Relaxed structures: I41/amd YSi2(103) on I4/mcm CuAl2(211)

2 cells of YSi2(103) on 2 of CuAl2(211), with [010] along [01-1]; the film is strained by +2.2% and −3.3% in the plane and +1.1% along its normal. The learned potential PET-MAD placed the film on the substrate, for up to three pairs of terminations. DFT then relaxed up to 6 Å on each side of the interface, with the rest of the substrate held and the rest of the film rigid, and the same atoms of each slab alone.

The interface (40 Al, 20 Cu, 32 Si and 16 Y atoms), relaxed in r2SCAN+rVV10:
108
Lattice="-1.3279 7.5546 0 -9.7322 0 0 0 0 36" pbc="T T F"
Cu -7.81 7.14 6.547
Cu -2.944 7.14 6.547
Al -8.919 3.017 6.919
Al -4.053 3.017 6.919
Al -8.95 0.107 7
Al -4.085 0.107 7
Al -6.763 5.007 7.107
Al -1.897 5.007 7.107
Al -6.51 1.858 7.324
Al -1.644 1.858 7.324
Cu -9.193 5.418 7.55
Cu -4.327 5.418 7.55
Cu -5.538 3.693 8.819
Cu -0.672 3.693 8.819
Al -8.019 7.131 9.042
Al -3.153 7.131 9.042
Al -9.188 1.485 9.343
Al -4.322 1.485 9.343
Al -7.991 4.081 9.461
Al -3.124 4.081 9.461
Al -10.506 6.038 9.715
Al -5.64 6.038 9.715
Cu -6.744 1.936 9.947
Cu -1.878 1.936 9.947
Cu -7.947 0.215 11.133
Cu -3.082 0.215 11.133
Al -5.523 3.683 11.347
Al -0.657 3.683 11.347
Al -8.037 5.612 11.64
Al -3.171 5.612 11.64
Al -5.53 0.647 11.746
Al -0.664 0.647 11.746
Al -3.16 2.542 12.056
Al -8.018 2.576 12.064
Cu -5.625 6.034 12.255
Cu -10.502 6.05 12.258
Cu -1.96 4.3 13.406
Cu -6.769 4.316 13.502
Al -7.962 0.248 13.652
Al -3.096 0.181 13.702
Al -9.244 4.568 13.85
Al -5.546 2.137 13.941
Al -0.721 2.114 14.01
Al -4.34 4.765 14.048
Al -6.943 6.676 14.414
Al -2.053 6.723 14.411
Cu -3.114 2.534 14.595
Cu -7.957 2.568 14.665
Cu -4.425 0.809 15.799
Cu -9.198 0.935 15.854
Al -2.028 4.458 15.923
Al -9.324 6.111 15.915
Al -6.976 4.358 16.105
Al -4.806 6.161 16.29
Al -1.994 1.17 16.538
Al -6.694 1.444 16.495
Al -4.502 3.201 16.466
Al -9.5 3.264 16.565
Cu -1.687 6.665 16.996
Cu -7.212 6.629 17.106
Si -9.436 7.491 18.039
Si -2.63 3.203 18.152
Si -3.465 6.644 18.299
Si -8.378 3.837 18.733
Y -4.428 0.813 18.958
Y -5.379 4.492 19.004
Si -7.154 1.899 19.406
Si -7.894 6.113 19.441
Y -0.581 1.513 19.543
Y -1.137 5.312 19.68
Si -3.151 2.998 20.448
Si -3.843 6.713 20.54
Si -5.399 2.53 21.128
Si -6.082 6.311 21.12
Y -7.154 0.239 21.948
Si -1.289 3.343 21.862
Y -7.839 3.998 21.934
Si -1.917 7.157 21.86
Y -3.133 1.031 22.698
Si -9.639 1.673 22.693
Y -3.778 4.786 22.728
Si -10.318 5.431 22.7
Si -5.667 2.474 23.452
Si -6.331 6.252 23.452
Si -7.854 2.053 24.225
Si -8.518 5.83 24.225
Y -0.69 3.494 24.936
Y -1.354 7.272 24.936
Si -3.886 2.862 24.955
Si -4.55 6.64 24.955
Y -5.695 0.529 25.738
Si -2.519 1.167 25.736
Y -6.359 4.306 25.738
Si -3.183 4.944 25.736
Si -8.253 1.979 26.497
Si -8.917 5.757 26.497
Si -0.769 1.534 27.258
Si -1.433 5.311 27.258
Si -6.539 2.321 28.112
Y -3.334 2.981 28.057
Si -7.203 6.099 28.112
Y -3.998 6.758 28.057
Y -9.107 3.767 28.692
Y -9.771 7.545 28.692
Si -5.208 0.617 28.968
Si -5.872 4.395 28.968
Si -1.137 1.479 29.523
Si -1.801 5.256 29.523

The strained slab of I41/amd YSi2(103) alone (32 Si and 16 Y atoms), relaxed in r2SCAN+rVV10:
48
Lattice="-1.3279 7.5546 0 -9.7322 0 0 0 0 25.6" pbc="T T F"
Si -2.704 3.004 7.146
Si -3.369 6.782 7.146
Si -7.709 0.084 7.647
Si -8.373 3.861 7.647
Y -4.467 0.708 7.968
Y -5.131 4.485 7.968
Si -7.024 2.159 8.459
Si -7.688 5.936 8.459
Y -0.489 1.521 8.593
Y -1.153 5.298 8.593
Si -3.113 2.934 9.392
Si -3.777 6.712 9.392
Si -5.353 2.486 10.122
Si -6.017 6.263 10.122
Y -7.181 0.182 10.89
Si -1.317 3.323 10.866
Y -7.845 3.959 10.89
Si -1.982 7.1 10.866
Y -3.162 0.971 11.692
Si -9.646 1.63 11.66
Y -3.826 4.748 11.692
Si -10.31 5.408 11.661
Si -5.696 2.427 12.425
Si -6.36 6.204 12.425
Si -7.884 2.006 13.199
Si -8.547 5.783 13.199
Si -3.916 2.815 13.929
Y -0.72 3.447 13.91
Si -4.58 6.592 13.929
Y -1.383 7.224 13.91
Y -5.724 0.481 14.712
Si -2.548 1.119 14.71
Y -6.388 4.259 14.712
Si -3.212 4.897 14.71
Si -8.283 1.932 15.471
Si -8.947 5.709 15.471
Si -0.799 1.486 16.232
Si -1.463 5.263 16.232
Y -3.363 2.933 17.031
Y -4.027 6.711 17.031
Si -6.568 2.274 17.086
Si -7.232 6.051 17.086
Y -9.137 3.72 17.666
Y -9.801 7.497 17.666
Si -5.238 0.57 17.942
Si -5.902 4.347 17.942
Si -1.166 1.431 18.497
Si -1.83 5.209 18.497
